Relaxed structures: Sc7Rh2Se2

Films of Sc7Rh2Se2 with (010) faces were cut to different thicknesses. Each has the bulk's composition, and bare surfaces. Indices refer to the conventional cell of the ordered crystal (Imm2). The in-plane lattice was held at the bulk's, and all atoms relaxed.

Sc7Rh2Se2 (Imm2), relaxed in PBEsol:
{"group": "Imm2", "cell": {"a": 3.609, "b": 14.029, "c": 8.507}, "sites": [["Rh", "4d", 0, 0.2384, 0.9342], ["Sc", "2a", 0, 0, 0.9998], ["Sc", "4d", 0, 0.1218, 0.4133], ["Sc", "4d", 0, 0.3193, 0.6288], ["Sc", "4d", 0, 0.3597, 0.2551], ["Se", "2a", 0, 0, 0.6639], ["Se", "2b", 0, 0.5, 0.757]]}

The (010) surface of Sc7Rh2Se2 (Imm2), 7.0 Å film, relaxed in r2SCAN:
11
Lattice="3.6573 0 0 0 8.6307 0 0 0 19.6884" pbc="T T F"
Rh 1.829 3.752 7.122
Sc 0 5.448 7.211
Sc 0 2.176 7.968
Sc 1.829 7.904 8.143
Se 1.829 1.294 9.844
Sc 1.829 4.332 9.844
Se 0 6.593 9.844
Sc 1.829 7.904 11.546
Sc 0 2.176 11.721
Sc 0 5.448 12.477
Rh 1.829 3.752 12.567

The (010) surface of Sc7Rh2Se2 (Imm2), 7.0 Å film, relaxed in PBEsol:
11
Lattice="3.6094 0 0 0 8.5073 0 0 0 19.6884" pbc="T T F"
Rh 1.805 3.7 7.167
Sc 0 5.395 7.227
Sc 0 2.098 7.949
Sc 1.805 7.792 8.185
Se 1.805 1.316 9.844
Sc 1.805 4.27 9.844
Se 0 6.498 9.844
Sc 1.805 7.792 11.503
Sc 0 2.098 11.739
Rh 1.805 3.7 12.521
Sc 0 5.395 12.461

The (010) surface of Sc7Rh2Se2 (Imm2), 14.0 Å film, relaxed in r2SCAN:
22
Lattice="3.6573 0 0 0 8.6307 0 0 0 26.7031" pbc="T T F"
Sc 0 5.484 7.131
Rh 1.829 3.762 7.153
Sc 0 2.155 7.984
Sc 1.829 7.977 8.097
Sc 1.829 4.354 9.736
Se 0 6.583 9.733
Se 1.829 1.339 9.917
Sc 1.829 7.819 11.572
Sc 0 2.194 11.829
Sc 0 5.372 12.349
Rh 1.829 3.74 13.218
Rh 0 8.056 13.486
Sc 1.829 1.057 14.355
Sc 1.829 6.509 14.874
Sc 0 3.504 15.132
Se 0 5.655 16.786
Sc 0 0.039 16.967
Se 1.829 2.268 16.97
Sc 0 3.662 18.606
Sc 1.829 6.471 18.719
Sc 1.829 1.169 19.573
Rh 0 8.078 19.55

The (010) surface of Sc7Rh2Se2 (Imm2), 14.0 Å film, relaxed in PBEsol:
22
Lattice="3.6094 0 0 0 8.5073 0 0 0 26.7031" pbc="T T F"
Rh 1.805 3.702 7.196
Sc 0 5.424 7.188
Sc 0 2.093 7.996
Sc 1.805 7.863 8.164
Sc 1.805 4.277 9.765
Se 0 6.485 9.767
Se 1.805 1.355 9.937
Sc 1.805 7.724 11.561
Sc 0 2.144 11.852
Sc 0 5.304 12.341
Rh 1.805 3.682 13.216
Rh 0 7.936 13.487
Sc 1.805 1.051 14.362
Sc 1.805 6.398 14.851
Sc 0 3.471 15.142
Se 0 5.608 16.766
Sc 0 0.023 16.938
Se 1.805 2.232 16.936
Sc 0 3.609 18.54
Sc 1.805 6.347 18.708
Sc 1.805 1.171 19.515
Rh 0 7.956 19.507

The (010) surface of Sc7Rh2Se2 (Imm2), 21.0 Å film, relaxed in r2SCAN:
33
Lattice="3.6573 0 0 0 8.6307 0 0 0 33.7179" pbc="T T F"
Rh 1.829 3.779 7.128
Sc 0 5.501 7.108
Sc 0 2.177 7.971
Sc 1.829 7.999 8.072
Sc 1.829 4.375 9.713
Se 0 6.602 9.706
Se 1.829 1.354 9.901
Sc 1.829 7.829 11.548
Sc 0 2.227 11.804
Sc 0 5.398 12.325
Rh 1.829 3.778 13.196
Rh 0 8.017 13.49
Sc 1.829 1.059 14.294
Sc 1.829 6.485 14.884
Sc 0 3.518 15.117
Se 1.829 2.187 16.859
Se 0 5.671 16.859
Sc 0 8.604 16.859
Sc 0 3.518 18.601
Sc 1.829 6.485 18.834
Sc 1.829 1.059 19.423
Rh 0 8.017 20.228
Rh 1.829 3.778 20.521
Sc 0 5.398 21.393
Sc 0 2.227 21.914
Sc 1.829 7.829 22.17
Se 1.829 1.354 23.817
Sc 1.829 4.375 24.005
Se 0 6.602 24.011
Sc 1.829 7.999 25.645
Sc 0 2.177 25.747
Rh 1.829 3.779 26.59
Sc 0 5.501 26.609

The (010) surface of Sc7Rh2Se2 (Imm2), 21.0 Å film, relaxed in PBEsol:
33
Lattice="3.6094 0 0 0 8.5073 0 0 0 33.7179" pbc="T T F"
Rh 1.805 3.717 7.193
Sc 0 5.44 7.188
Sc 0 2.112 8.002
Sc 1.805 7.882 8.161
Sc 1.805 4.295 9.764
Se 0 6.501 9.763
Se 1.805 1.368 9.941
Sc 1.805 7.734 11.561
Sc 0 2.173 11.849
Sc 0 5.326 12.34
Rh 1.805 3.715 13.216
Rh 0 7.9 13.509
Sc 1.805 1.055 14.326
Sc 1.805 6.379 14.884
Sc 0 3.488 15.151
Se 1.805 2.154 16.859
Se 0 5.62 16.859
Sc 0 8.472 16.859
Sc 0 3.488 18.566
Sc 1.805 6.379 18.834
Sc 1.805 1.055 19.391
Rh 0 7.9 20.208
Rh 1.805 3.715 20.502
Sc 0 5.326 21.378
Sc 0 2.173 21.869
Sc 1.805 7.734 22.157
Se 1.805 1.368 23.777
Sc 1.805 4.295 23.954
Se 0 6.501 23.955
Sc 1.805 7.882 25.557
Sc 0 2.112 25.716
Rh 1.805 3.717 26.525
Sc 0 5.44 26.53
